Relaxed point defects in ZnAlAsSe (Pmn21)

Each is one defect in a periodic cell, named by the atoms that it adds and removes. Nearby atoms may have rearranged, and its site needn't be the most stable one. Unless it was free, the lattice is the bulk crystal's, which may come from another functional.

One Se vacancy (Al12As12Se11Zn12, charge +2), relaxed in r2SCAN:
47
Lattice="0 8.0082 -5.6771 0 8.0082 5.6771 12.0259 0 0" pbc="T T T"
Se 2.033 8.994 -4.193
Se 6.013 8.996 -4.198
Se 9.991 8.992 -4.191
Al 6.012 11.049 -2.882
Zn 2.007 6.929 -2.796
Zn 6.016 6.92 -2.833
Zn 10.025 6.924 -2.796
Al 2.058 11.037 -2.827
Al 9.968 11.035 -2.825
As -0.001 3.035 -1.504
As 4.042 3.003 -1.466
As 7.984 3.002 -1.466
As 0.001 10.977 -1.508
As 4.038 11.008 -1.46
As 7.986 11.004 -1.46
Se 0.002 7.029 -1.37
Se 4.012 7.015 -1.366
Se 8.019 7.013 -1.367
Zn 4.038 1.116 0.005
Zn 7.987 1.114 0.004
Al 0.001 5.009 -0.047
Al 4.033 4.969 -0.039
Al 7.997 4.967 -0.039
Zn 0.002 9.063 0
Zn 4.038 9.09 -0.011
Zn 7.987 9.087 -0.011
Al 4.035 12.96 -0.033
Al 7.992 12.957 -0.034
Zn 12.024 1.523 0.307
Al 0.001 12.562 0.258
As 2 4.949 1.343
As 10.029 4.947 1.344
As 6.014 5.019 1.375
As 2.044 13.035 1.389
As 6.014 13.022 1.375
As 9.983 13.032 1.388
Se 2.005 9.032 1.46
Se 6.012 8.985 1.475
Se 10.021 9.03 1.459
Zn 2.45 6.923 2.538
Zn 9.582 6.922 2.539
Al 6.013 11.04 2.788
Zn 6.015 6.921 2.852
Al 2.054 11.049 2.852
Al 9.971 11.047 2.851
Se 4.017 7.026 4.344
Se 8.013 7.022 4.343

One Se vacancy (Al12As12Se11Zn12, charge -2), relaxed in r2SCAN:
47
Lattice="0 8.0082 -5.6771 0 8.0082 5.6771 12.0259 0 0" pbc="T T T"
Se 1.916 8.934 -4.32
Se 6.021 9.024 -4.205
Se 10.029 9.053 -4.247
Zn 2.037 6.941 -2.886
Zn 10.076 6.96 -2.902
Al 1.98 10.935 -2.949
Al 10.072 11.08 -2.869
Zn 6.036 6.927 -2.833
Al 6.001 11.058 -2.84
As 12.008 3.002 -1.469
As 8.114 3.11 -1.472
As 0.031 10.93 -1.468
As 3.977 10.994 -1.47
As 8.031 11.063 -1.486
As 4.019 3.003 -1.441
Se 0.027 6.982 -1.369
Se 8.065 7.035 -1.37
Se 4.028 7.024 -1.346
Al 0.271 13.104 -0.299
Zn 3.967 1.049 0.024
Zn 8.028 1.132 -0.023
Al 0.003 4.948 0.021
Al 3.991 4.979 0.011
Zn 0.045 9.064 0.047
Zn 8.031 9.143 -0.018
Al 4.035 12.972 0.003
Al 8.073 13.057 -0.049
Al 8.108 5.043 0.07
Zn 3.916 9.11 0.072
As 10.195 13.145 1.173
As 1.996 5.013 1.426
As 6.025 5.022 1.376
As 2.054 12.959 1.414
As 6.071 13.013 1.373
As 10.098 5.185 1.54
Se 6.016 9.042 1.484
Se 10.002 9.079 1.455
Se 1.967 8.882 1.594
Al 10.105 11.187 2.694
Al 1.998 10.979 2.821
Zn 5.936 6.939 2.857
Al 6.051 11.079 2.869
Zn 10.352 7.187 3.228
Zn 1.496 6.297 3.533
Se 3.951 6.975 4.327
Se 7.955 7.07 4.282
Zn 11.398 8.676 4.881

One Se vacancy (Al12As12Se11Zn12, charge -1, atomic moments summing to 0.5 μB), relaxed in r2SCAN:
47
Lattice="0 8.0082 -5.6771 0 8.0082 5.6771 12.0259 0 0" pbc="T T T"
Se 1.893 8.938 -4.332
Se 10.038 9.024 -4.269
Se 6.007 9.017 -4.218
Zn 2.021 6.948 -2.88
Zn 10.061 6.952 -2.892
Al 1.983 10.935 -2.937
Al 10.069 11.059 -2.884
Zn 6.036 6.93 -2.834
Al 6.005 11.039 -2.835
As 12.01 2.979 -1.48
As 8.097 3.102 -1.463
As 0.029 10.965 -1.47
As 3.977 10.973 -1.463
As 8.042 11.028 -1.482
As 3.997 3.026 -1.443
Se 0.015 6.984 -1.362
Se 4.017 7.029 -1.353
Se 8.06 7.032 -1.362
Al 0.194 13.121 -0.28
Al 8.068 13.031 -0.052
Zn 3.955 1.058 0.011
Zn 8.016 1.124 -0.02
Al 0.002 4.938 0.019
Al 3.987 5.002 0.024
Zn 8.03 9.12 0.009
Al 4.037 12.972 -0.021
Al 8.084 5.04 0.068
Zn 0.043 9.076 0.052
Zn 3.926 9.089 0.083
As 10.163 13.119 1.204
As 1.979 5.012 1.446
As 6.017 5.019 1.396
As 2.034 12.999 1.363
As 6.062 13.021 1.361
As 10.095 5.156 1.52
Se 6.01 9.047 1.499
Se 10.032 9.035 1.493
Se 1.95 8.867 1.625
Al 10.086 11.155 2.716
Al 1.988 11.005 2.801
Zn 5.979 6.951 2.854
Al 6.037 11.095 2.871
Zn 10.381 7.107 3.173
Zn 1.515 6.56 3.371
Se 3.938 6.983 4.31
Se 8.033 7.059 4.286
Zn 11.604 8.665 5.021

One Se vacancy (Al12As12Se11Zn12, charge -3, atomic moments summing to 0.4 μB), loosely relaxed in r2SCAN:
47
Lattice="0 8.0082 -5.6771 0 8.0082 5.6771 12.0259 0 0" pbc="T T T"
Se 1.941 8.974 -4.303
Se 10.055 9.023 -4.281
Se 6.023 9.035 -4.202
Zn 1.993 6.944 -2.897
Zn 10.057 6.952 -2.91
Al 1.967 10.98 -2.934
Al 10.074 11.036 -2.905
Zn 6.031 6.936 -2.825
Al 6.01 11.069 -2.834
As 3.991 3.03 -1.463
As 12.015 2.997 -1.47
As 8.081 3.086 -1.467
As 0.013 10.919 -1.471
As 3.979 11.023 -1.475
As 8.043 11.06 -1.485
Se 0.004 6.999 -1.356
Se 4.007 7.028 -1.362
Se 8.055 7.046 -1.356
Al 0.096 13.182 -0.457
Zn 3.97 1.072 0.008
Zn 8.049 1.108 -0.023
Al 0.008 4.943 0.007
Al 3.962 4.99 0.016
Zn 8.093 9.161 0.019
Al 3.993 13.004 -0.002
Al 8.052 13.047 -0.025
Al 8.104 5.028 0.055
Zn 0.011 9.081 0.074
Zn 3.914 9.125 0.052
As 10.146 13.088 1.227
As 1.951 13.018 1.319
As 6.018 5.027 1.369
As 1.984 5.067 1.449
As 6.03 13.018 1.378
As 10.093 5.145 1.51
Se 6.014 9.048 1.47
Se 10.02 9.003 1.524
Se 1.985 8.932 1.582
Al 10.085 11.127 2.721
Al 1.967 11.055 2.777
Zn 5.981 6.949 2.858
Al 6.031 11.077 2.865
Zn 10.517 6.816 3.511
Zn 1.503 6.509 3.564
Se 3.995 7.003 4.313
Se 7.981 7.048 4.293
Zn 11.711 8.58 4.79

One As vacancy (Al12As11Se12Zn12, charge +3), relaxed in r2SCAN:
47
Lattice="0 8.0082 -5.6771 0 8.0082 5.6771 12.0259 0 0" pbc="T T T"
Se 1.984 8.966 -4.215
Se 6.011 9.003 -4.198
Se 10.034 8.964 -4.212
Al 2.483 11.043 -3.207
Al 9.537 11.043 -3.207
Zn 6.013 6.912 -2.878
Al 6.009 11.036 -2.855
Zn 2.082 6.907 -2.785
Zn 9.941 6.903 -2.784
As 4.012 3.014 -1.467
As 8.011 3.013 -1.466
As 12.024 3.007 -1.495
Se -0.001 7.002 -1.401
Se 4.049 7.01 -1.369
Se 7.976 7.008 -1.368
As 4.018 11.006 -1.41
As 8 11.004 -1.411
Al 0 4.936 -0.059
Zn 4.044 1.098 -0.02
Zn 7.979 1.097 -0.018
Zn 12.02 1.135 -0.027
Al 4.042 4.98 -0.038
Al 7.984 4.979 -0.037
Zn 4.05 9.035 -0.014
Zn 7.976 9.034 -0.014
Al 4.047 13.033 -0.045
Al 7.978 13.032 -0.047
Al 12.024 13.471 0.344
Zn -0.001 8.535 0.429
As 6.012 4.997 1.389
As 1.988 5.07 1.353
As 10.039 5.066 1.354
As 2.065 13.004 1.383
As 6.013 12.999 1.365
As 9.958 12.999 1.383
Se 2.061 9.009 1.491
Se 6.012 9.007 1.464
Se 9.962 9.004 1.492
Zn 6.013 6.935 2.803
Al 2.012 11.049 2.849
Al 6.012 11.043 2.814
Al 10.011 11.045 2.849
Zn 2.09 6.933 2.889
Zn 9.936 6.928 2.891
Se 0 7.047 4.269
Se 4.046 7.04 4.313
Se 7.978 7.041 4.312

One As vacancy (Al12As11Se12Zn12, charge -3), relaxed in r2SCAN:
47
Lattice="0 8.0082 -5.6771 0 8.0082 5.6771 12.0259 0 0" pbc="T T T"
Se 6.01 8.992 -4.192
Se 1.991 9.072 -4.108
Se 10.033 9.068 -4.109
Zn 1.914 6.859 -2.943
Zn 10.116 6.857 -2.943
Al 6.01 11.039 -2.838
Zn 6.02 6.918 -2.742
Al 1.746 11.13 -2.329
Al 10.274 11.133 -2.325
As 8.05 2.997 -1.451
As 0 3.007 -1.444
As 3.973 3.001 -1.45
Se 0.005 6.983 -1.358
As 4.051 11.009 -1.435
As 7.969 11.021 -1.433
Se 3.958 6.985 -1.341
Se 8.077 6.983 -1.331
Zn 12.015 9.624 -1.168
Al 0.001 12.66 -0.627
Zn 3.923 1.071 0.043
Zn 8.098 1.073 0.049
Al 3.945 4.949 0.046
Al 8.084 4.942 0.047
Al 0.002 4.964 0.03
Al 3.997 12.949 0.032
Al 8.028 12.952 0.037
Zn -0.001 1.102 0.073
Zn 3.977 9.105 0.054
Zn 8.047 9.113 0.055
As 1.885 12.947 1.243
As 10.139 12.943 1.244
As 6.014 4.995 1.378
Se 1.934 9.041 1.393
Se 10.086 9.034 1.4
As 6.013 13.027 1.436
As 1.968 4.925 1.503
As 10.061 4.918 1.505
Se 6.011 8.985 1.53
Zn 1.935 6.997 2.772
Zn 10.071 6.989 2.778
Al 1.977 11.033 2.767
Al 10.048 11.029 2.769
Zn 6.01 6.894 2.903
Al 6.011 11.041 2.876
Se 3.982 6.995 4.332
Se 8.034 6.997 4.338
Se 12.018 7.077 4.319

One As vacancy (Al12As11Se12Zn12, charge +1), relaxed in r2SCAN:
47
Lattice="0 8.0082 -5.6771 0 8.0082 5.6771 12.0259 0 0" pbc="T T T"
Se 6.014 9.017 -4.193
Se 1.944 9.079 -4.128
Se 10.075 9.095 -4.101
Zn 1.98 6.895 -2.936
Zn 10.022 6.902 -2.925
Al 6.02 11.067 -2.879
Zn 6.008 6.919 -2.833
Al 1.94 11.151 -2.796
Al 10.137 11.171 -2.748
As 3.992 3.017 -1.471
As 8.029 3.013 -1.467
As 12.024 2.984 -1.468
As 3.99 11.033 -1.457
As 8.047 11.039 -1.46
Se 3.968 6.988 -1.407
Se 8.042 6.986 -1.396
Se 12.018 6.977 -1.411
Al 12.003 12.8 -0.315
Zn 4.046 9.068 -0.06
Zn 7.982 9.076 -0.064
Zn 3.984 1.132 0.043
Zn 12.01 1.078 0.029
Al 12.021 4.947 -0.027
Al 4.01 4.97 -0.012
Al 8.015 4.966 -0.006
Al 4.013 12.993 -0.01
Al 8.001 12.992 -0.008
Zn 8.051 1.13 0.052
Zn -0.001 8.591 0.353
As 1.928 12.965 1.253
As 10.075 12.972 1.27
As 6.012 5.04 1.382
As 10.045 5.045 1.39
As 1.979 5.054 1.384
As 6.007 13.015 1.382
Se 2.055 9.026 1.466
Se 6.014 9.007 1.457
Se 9.97 9.029 1.465
Al 6.012 11.049 2.822
Al 1.988 11.088 2.812
Al 10.032 11.086 2.815
Zn 2.028 6.953 2.876
Zn 6.021 6.952 2.867
Zn 10.002 6.954 2.868
Se 0.001 7.013 4.29
Se 4.011 7.05 4.345
Se 8.024 7.051 4.35

One As vacancy (Al12As11Se12Zn12, charge -1), relaxed in r2SCAN:
47
Lattice="0 8.0082 -5.6771 0 8.0082 5.6771 12.0259 0 0" pbc="T T T"
Se 2.049 8.874 -4.267
Se 6.035 8.987 -4.185
Se 10.131 9.25 -3.96
Zn 1.86 6.72 -3.009
Al 6.069 11.041 -2.859
Zn 5.951 6.906 -2.757
Zn 10.055 7.021 -2.835
Al 1.965 10.704 -2.631
Al 10.239 11.453 -2.425
As 3.946 2.996 -1.48
As 12.002 3.017 -1.459
As 8.02 3.018 -1.438
Se 3.877 6.905 -1.35
Se 0.037 7.009 -1.354
As 4.104 10.925 -1.446
As 8.021 11.093 -1.414
Se 8.006 7.043 -1.347
Zn 0.726 9.441 -0.789
Al 11.656 12.79 -0.374
Zn 4.042 1.047 -0.047
Al 8.02 4.994 0.001
Al 12.019 4.965 0.031
Zn 4.054 9.014 0.042
Zn 8.069 9.156 0.043
Al 3.936 12.904 -0.032
Al 7.942 13.044 0.039
Zn 11.994 1.117 0.058
Zn 8.127 1.156 0.126
Al 3.921 4.891 0.079
As 1.775 12.82 1.123
Se 10.157 9.15 1.327
As 5.998 5.003 1.382
As 10.013 5.091 1.418
Se 1.99 8.931 1.425
As 5.918 13.025 1.411
As 9.957 13.08 1.403
Se 6.053 8.985 1.519
As 1.913 4.787 1.563
Zn 10.046 7.125 2.732
Zn 1.921 6.847 2.849
Al 1.941 10.983 2.751
Al 10.004 11.066 2.794
Zn 6.043 6.903 2.896
Al 5.993 11.046 2.856
Se 3.985 6.956 4.298
Se 11.957 7.054 4.321
Se 8.05 7.09 4.358

One As vacancy (Al12As11Se12Zn12, charge -2, atomic moments summing to 0.4 μB), loosely relaxed in r2SCAN:
47
Lattice="0 8.0082 -5.6771 0 8.0082 5.6771 12.0259 0 0" pbc="T T T"
Se 2.053 8.931 -4.236
Se 6.039 8.981 -4.18
Se 10.083 9.15 -4.04
Zn 1.898 6.774 -2.95
Zn 10.074 6.966 -2.848
Al 6.076 11.035 -2.842
Zn 5.996 6.901 -2.744
Al 1.962 10.841 -2.632
Al 10.347 11.245 -2.272
As 3.957 2.993 -1.477
As 12.012 3.021 -1.451
As 8.025 3.007 -1.433
As 4.103 10.96 -1.444
As 8.027 11.048 -1.407
Se 3.928 6.935 -1.343
Se 0.026 7.035 -1.35
Se 8.04 6.994 -1.307
Zn 0.237 9.707 -1.116
Al 11.761 12.797 -0.389
Zn 4.029 1.049 -0.026
Al 0.002 4.983 0.022
Zn 3.976 9.053 0.045
Al 3.948 12.931 -0.017
Al 7.972 12.995 0.045
Zn 8.123 1.109 0.09
Zn 11.996 1.113 0.057
Al 3.947 4.912 0.056
Al 8.08 4.946 0.063
Zn 8.043 9.122 0.06
As 1.819 12.884 1.184
As 6.015 4.991 1.386
Se 1.897 9.006 1.355
Se 10.104 9.085 1.379
As 5.945 13.024 1.417
As 10.001 13.038 1.384
As 1.954 4.876 1.518
As 10.078 4.957 1.509
Se 6.004 8.983 1.518
Al 1.947 10.991 2.748
Zn 1.919 6.953 2.787
Zn 10.049 7.039 2.754
Al 10.013 11.038 2.798
Zn 6.041 6.898 2.892
Al 5.999 11.04 2.861
Se 3.986 6.974 4.291
Se 11.984 7.076 4.32
Se 8.044 7.037 4.354

One As vacancy (Al12As11Se12Zn12, charge -4, atomic moments summing to 0.4 μB), relaxed in r2SCAN:
47
Lattice="0 8.0082 -5.6771 0 8.0082 5.6771 12.0259 0 0" pbc="T T T"
Se 6.012 9.004 -4.191
Se 1.981 9.055 -4.137
Se 10.041 9.062 -4.136
Zn 1.911 6.875 -2.93
Zn 10.121 6.883 -2.929
Zn 6.016 6.92 -2.78
Al 6.01 11.045 -2.785
Al 1.544 11.13 -2.408
Al 10.472 11.14 -2.412
As 3.954 11.012 -1.495
As 8.065 11.025 -1.495
As 3.987 3 -1.443
As 8.042 3.003 -1.441
As 12.024 3.002 -1.438
Se 3.974 7.002 -1.354
Se 0.006 7.043 -1.349
Se 8.056 7.007 -1.349
Zn 12.006 9.759 -0.893
Al -0.001 12.492 -0.551
Zn 3.925 1.067 0.05
Zn 8.097 1.069 0.05
Zn 12.024 1.052 0.03
Al 0.006 5.006 -0.011
Al 3.954 4.968 0.033
Al 8.073 4.97 0.033
Zn 3.957 9.139 0.034
Zn 8.062 9.151 0.034
Al 3.976 12.919 0.017
Al 8.05 12.923 0.022
As 1.897 12.953 1.279
As 10.13 12.96 1.281
As 10.056 4.941 1.444
As 6.014 4.991 1.382
As 6.013 13.008 1.407
As 1.975 4.939 1.451
Se 1.967 9.017 1.454
Se 6.009 8.996 1.513
Se 10.057 9.015 1.453
Zn 1.929 6.955 2.799
Zn 10.082 6.952 2.798
Al 1.983 11.034 2.785
Al 10.042 11.035 2.781
Zn 6.009 6.894 2.893
Al 6.015 11.042 2.871
Se 3.99 6.986 4.339
Se 8.03 6.985 4.341
Se 12.018 6.997 4.341

One Zn vacancy (Al12As12Se12Zn11, charge -2), loosely relaxed in r2SCAN:
47
Lattice="0 8.0082 -5.6771 0 8.0082 5.6771 12.0259 0 0" pbc="T T T"
Se 1.952 9.011 -4.23
Se 6.014 9.012 -4.215
Se 10.077 9.013 -4.232
Zn 2.005 6.987 -2.89
Zn 10.039 6.988 -2.893
Al 1.999 10.989 -2.895
Al 10.028 10.99 -2.896
Zn 6.02 6.934 -2.832
Al 6.015 11.039 -2.847
As 3.993 3.008 -1.476
As 8.033 3.009 -1.476
As 0 11.019 -1.473
As 4.002 11.026 -1.469
As 8.026 11.026 -1.468
As -0.001 2.856 -1.392
Se 0.007 7.001 -1.365
Se 4.012 7.013 -1.362
Se 8.027 7.013 -1.364
Al 0 4.888 -0.094
Al 0.003 13.033 -0.08
Al 3.996 4.965 -0.015
Al 8.034 4.966 -0.016
Zn 3.987 9.106 0
Zn 8.04 9.105 0
Zn 12.024 9.097 -0.011
Al 3.996 12.992 -0.015
Al 8.033 12.993 -0.015
Zn 3.931 1.106 0.053
Zn 8.097 1.107 0.054
As 1.99 4.99 1.363
As 6.015 4.997 1.371
As 10.036 4.993 1.365
As 1.995 13.02 1.366
As 6.015 13.019 1.372
As 10.035 13.02 1.365
Se 2.002 9.001 1.475
Se 6.013 9.009 1.47
Se 10.023 9.002 1.477
Zn 6.013 6.915 2.85
Al 1.921 11.068 2.846
Al 6.013 11.053 2.836
Al 10.106 11.07 2.846
Zn 1.912 6.887 2.86
Zn 10.115 6.885 2.868
Se 4.002 7.019 4.307
Se 8.026 7.021 4.307
Se 0.004 7.076 4.357

One Zn vacancy (Al12As12Se12Zn11, charge -1, atomic moments summing to 0.5 μB), relaxed in r2SCAN:
47
Lattice="0 8.0082 -5.6771 0 8.0082 5.6771 12.0259 0 0" pbc="T T T"
Se 1.926 9.029 -4.268
Se 10.103 9.031 -4.269
Se 6.014 8.996 -4.195
Zn 2.003 7.004 -2.908
Zn 10.027 7.005 -2.91
Al 2.005 10.975 -2.883
Al 10.023 10.977 -2.885
Zn 6.016 6.919 -2.83
Al 6.015 11.034 -2.847
As 0 3.152 -1.594
As 0 11.024 -1.474
As 4.004 11.013 -1.463
As 8.024 11.012 -1.463
As 4.024 2.985 -1.442
As 8.004 2.987 -1.443
Se 0.002 7.018 -1.375
Se 4.001 7.012 -1.375
Se 8.031 7.013 -1.376
Al 0.003 13.029 -0.078
Al 0.003 5.006 0.017
Al 4.002 4.977 -0.021
Al 8.029 4.978 -0.021
Zn 0 9.111 -0.01
Zn 4.01 9.091 -0.002
Zn 8.017 9.092 -0.002
Al 4.008 12.978 -0.015
Al 8.023 12.978 -0.015
Zn 3.951 1.072 0.075
Zn 8.077 1.076 0.075
As 2.015 4.986 1.389
As 6.015 4.996 1.37
As 10.016 4.988 1.387
As 1.993 13.016 1.376
As 6.015 13.003 1.379
As 10.038 13.016 1.375
Se 2.009 8.968 1.473
Se 6.013 8.992 1.484
Se 10.018 8.968 1.472
Al 2.069 11.015 2.787
Al 6.014 11.038 2.831
Al 9.959 11.015 2.785
Zn 1.922 6.872 2.899
Zn 6.018 6.901 2.862
Zn 10.106 6.872 2.9
Se 4.006 7.009 4.32
Se 8.026 7.012 4.325
Se 0.001 7.094 4.372

One Al vacancy (Al11As12Se12Zn12, charge -3), loosely relaxed in r2SCAN:
47
Lattice="0 8.0082 -5.6771 0 8.0082 5.6771 12.0259 0 0" pbc="T T T"
Se 2 9.022 -4.203
Se 6.011 8.998 -4.182
Se 10.026 9.025 -4.204
Al 2.001 11.146 -2.913
Al 10.022 11.152 -2.918
Zn 1.882 6.95 -2.804
Zn 6.007 6.902 -2.783
Zn 10.134 6.95 -2.808
Al 6.014 11.059 -2.832
As 3.985 3.017 -1.473
As 8.04 3.023 -1.471
As 3.997 11.007 -1.456
As 8.029 11.009 -1.454
As 12.022 11.032 -1.476
As 0 3.194 -1.366
Se 3.99 6.992 -1.352
Se 8.03 6.992 -1.356
Se 12.02 6.947 -1.317
Zn 0.002 1.179 -0.102
Zn 12.019 9.03 -0.12
Zn 3.983 1.106 0.005
Zn 8.042 1.111 0.006
Zn 3.975 9.073 0.013
Zn 8.05 9.073 0.01
Al 0 12.987 -0.025
Al 3.992 12.971 0.001
Al 8.032 12.974 0.001
Al 3.911 4.951 0.075
Al 8.115 4.955 0.077
As 1.806 4.975 1.232
As 10.22 4.985 1.231
As 6.012 4.991 1.364
As 2 13.012 1.392
As 6.012 13.006 1.385
As 10.025 13.014 1.389
Se 1.987 8.983 1.468
Se 6.013 9.002 1.487
Se 10.032 8.987 1.47
Zn 2 6.787 2.768
Zn 10.016 6.794 2.767
Zn 6.013 6.893 2.852
Al 1.895 11.012 2.855
Al 6.013 11.045 2.859
Al 10.13 11.017 2.856
Se 4.005 7.004 4.327
Se 8.018 7.009 4.329
Se 12.023 7.013 4.312

One Al vacancy (Al11As12Se12Zn12, charge -2, atomic moments summing to 0.5 μB), loosely relaxed in r2SCAN:
47
Lattice="0 8.0082 -5.6771 0 8.0082 5.6771 12.0259 0 0" pbc="T T T"
Se 2.002 8.989 -4.204
Se 6.009 9 -4.202
Se 10.014 8.997 -4.19
Al 1.99 11.076 -2.903
Al 10.007 11.106 -2.909
Zn 1.89 6.941 -2.779
Zn 6.021 6.918 -2.803
Zn 10.136 6.94 -2.776
Al 6.009 11.049 -2.84
As 4.017 3.004 -1.475
As 8.012 3.016 -1.465
As 3.992 11.015 -1.461
As 8.018 11.01 -1.452
As 12.011 11.043 -1.488
Se 4.007 7.006 -1.363
Se 8.028 7.004 -1.352
As 0.014 3.126 -1.329
Se 0.006 6.98 -1.291
Zn 12.01 9.066 -0.104
Zn 3.983 1.088 -0.004
Zn 8.039 1.094 0.001
Zn 12.017 1.118 -0.04
Al 3.984 4.957 0.006
Al 8.061 4.963 0.036
Zn 3.977 9.081 0.013
Zn 8.053 9.083 0.019
Al 3.988 12.98 -0.006
Al 8.032 12.981 -0.007
Al 12.024 12.985 -0.021
As 10.131 4.945 1.235
As 1.932 4.939 1.251
As 6.01 4.998 1.378
As 1.995 13.029 1.393
As 6.012 13.019 1.372
As 10.028 13.028 1.394
Se 1.974 9.026 1.482
Se 6.013 8.999 1.476
Se 10.042 9.021 1.503
Zn 1.963 6.841 2.742
Zn 10.034 6.805 2.749
Al 6.018 11.044 2.822
Zn 6.011 6.906 2.851
Al 1.949 11.062 2.874
Al 10.083 11.068 2.885
Se 3.979 6.998 4.293
Se 8.029 7.005 4.305
Se 12.022 7.009 4.3

One interstitial Se atom (Al12As12Se13Zn12, charge -2), loosely relaxed in r2SCAN:
49
Lattice="0 8.0082 -5.6771 0 8.0082 5.6771 12.0259 0 0" pbc="T T T"
Se 5.937 8.949 -4.184
Se 2.166 9.076 -4.242
Se 11.075 8.75 -3.451
Al 6.064 11.011 -2.867
Al 10.09 10.982 -2.889
Zn 6.05 6.888 -2.786
Zn 1.915 7.026 -2.826
Al 2.052 11.034 -2.797
Zn 9.988 6.811 -2.685
As 7.721 3.134 -1.884
As 3.95 3.034 -1.558
As 8.058 11.003 -1.452
As 11.909 3.043 -1.444
Se 3.989 6.994 -1.379
As 4.054 11.029 -1.435
As 0.047 11.129 -1.395
Se 8.001 6.893 -1.272
Se 0.077 6.881 -1.164
Zn 7.522 1.156 -0.435
Zn 4.056 1.132 -0.063
Zn 7.986 9.051 -0.051
Zn 12.024 9.111 -0.065
Al 3.93 13.066 -0.096
Al 4.031 4.95 -0.04
Zn 3.952 9.069 -0.037
Al 8.005 12.985 -0.046
Al 0.011 13.072 0.023
Zn 11.998 1.155 0.066
Al 8.16 4.628 0.091
Al 0.005 4.92 0.168
Se 9.065 2.472 0.715
As 5.926 13.147 1.225
As 6.041 4.931 1.329
As 2.082 4.963 1.421
Se 5.944 8.949 1.387
Se 10.015 9.074 1.423
As 1.995 13.096 1.404
As 10.004 13.064 1.354
Se 1.966 9.056 1.468
As 10.108 5.21 1.575
Al 5.785 11.113 2.502
Zn 6.008 6.851 2.766
Zn 1.971 6.953 2.781
Al 1.886 11.105 2.834
Al 9.909 11.085 2.767
Zn 10.116 7.129 2.902
Se 7.996 7.01 4.238
Se 3.988 7.067 4.216
Se 0.065 7.106 4.368

One interstitial Se atom (Al12As12Se13Zn12, charge -1, atomic moments summing to 0.6 μB), relaxed in r2SCAN:
49
Lattice="0 8.0082 -5.6771 0 8.0082 5.6771 12.0259 0 0" pbc="T T T"
Se 2.125 9.048 -4.195
Se 5.926 8.951 -4.172
Se 10.846 8.806 -3.544
Al 6.03 11.015 -2.858
Al 10.057 11.09 -2.862
Zn 6.045 6.881 -2.787
Zn 1.993 6.98 -2.805
Al 2.029 11.057 -2.808
Zn 9.971 6.771 -2.681
As 7.78 3.128 -1.813
As 3.946 3.017 -1.524
As 11.952 3.044 -1.454
As 8.034 11.003 -1.465
Se 4.016 7.004 -1.351
As 4.029 11.029 -1.441
As 0.03 11.139 -1.406
Se 7.997 6.909 -1.274
Se 0.069 6.95 -1.24
Zn 7.49 1.095 -0.399
Al 3.953 13.055 -0.089
Zn 0.052 1.145 0.049
Zn 4.025 1.11 -0.032
Al 4.036 4.949 -0.035
Zn -0.001 9.141 -0.049
Zn 3.969 9.092 -0.014
Zn 7.998 9.061 -0.044
Al 7.999 12.976 -0.039
Al 0.021 13.075 0.026
Al 8.148 4.707 0.078
Al 0.027 4.957 0.094
Se 9.165 2.355 0.623
As 6.045 4.925 1.335
As 10.007 13.046 1.349
As 5.942 13.115 1.26
As 2.07 4.983 1.401
Se 5.967 8.964 1.411
Se 10.017 9.069 1.427
As 2.014 13.087 1.395
As 10.113 5.208 1.517
Se 1.971 9.05 1.463
Al 5.8 11.101 2.577
Zn 5.991 6.854 2.762
Zn 1.97 6.954 2.786
Al 1.918 11.099 2.816
Al 9.952 11.076 2.774
Zn 10.09 7.116 2.893
Se 7.984 6.989 4.231
Se 3.983 7.062 4.231
Se 0.045 7.103 4.358

One interstitial As atom (Al12As13Se12Zn12, charge +1), loosely relaxed in r2SCAN:
49
Lattice="0 8.0082 -5.6771 0 8.0082 5.6771 12.0259 0 0" pbc="T T T"
Se 5.935 9.109 -4.261
Se 10.092 9.104 -4.26
Se 2.001 9.025 -4.134
Zn 5.841 6.997 -3.027
Zn 10.182 6.992 -3.019
Zn 1.988 6.919 -2.796
Al 2.007 11.061 -2.822
Al 5.998 10.97 -2.707
Al 10.047 10.962 -2.698
Se 8.008 7.364 -1.891
As 8.013 2.919 -1.61
As 4.01 3.037 -1.478
As 12.024 3.036 -1.475
Se 4.017 7.029 -1.361
As 0.048 10.996 -1.387
As 3.971 11.003 -1.396
As 8.02 11.004 -1.37
Se 12 7.027 -1.344
Al 7.995 5.193 -0.975
Zn 0.089 1.165 0.015
Zn 3.914 1.169 0.014
Al 0.002 4.984 -0.023
Al 4.02 4.99 -0.033
Zn 8.02 9.025 0.044
Zn 3.962 9.081 0.04
Al 0.035 12.984 0.007
Al 3.977 12.983 0.009
Al 8.017 13.024 0.003
Zn 8.012 1.178 0.107
Zn 0.049 9.078 0.055
As 8.053 5.966 1.196
As 2.018 5.013 1.391
As 2.004 13.03 1.413
As 5.994 13.002 1.352
As 10.042 13.002 1.35
Se 5.977 8.945 1.465
Se 10.058 8.941 1.474
Se 2.01 8.99 1.536
As 5.842 4.983 1.656
As 10.234 4.979 1.686
Al 5.96 11.006 2.741
Al 10.071 11.011 2.745
Al 2.004 11.07 2.827
Zn 2.024 6.913 2.874
Zn 5.917 6.997 3.034
Zn 10.128 7.001 3.056
Se 0.097 7.06 4.424
Se 3.935 7.06 4.431
Se 8.015 7.099 4.422
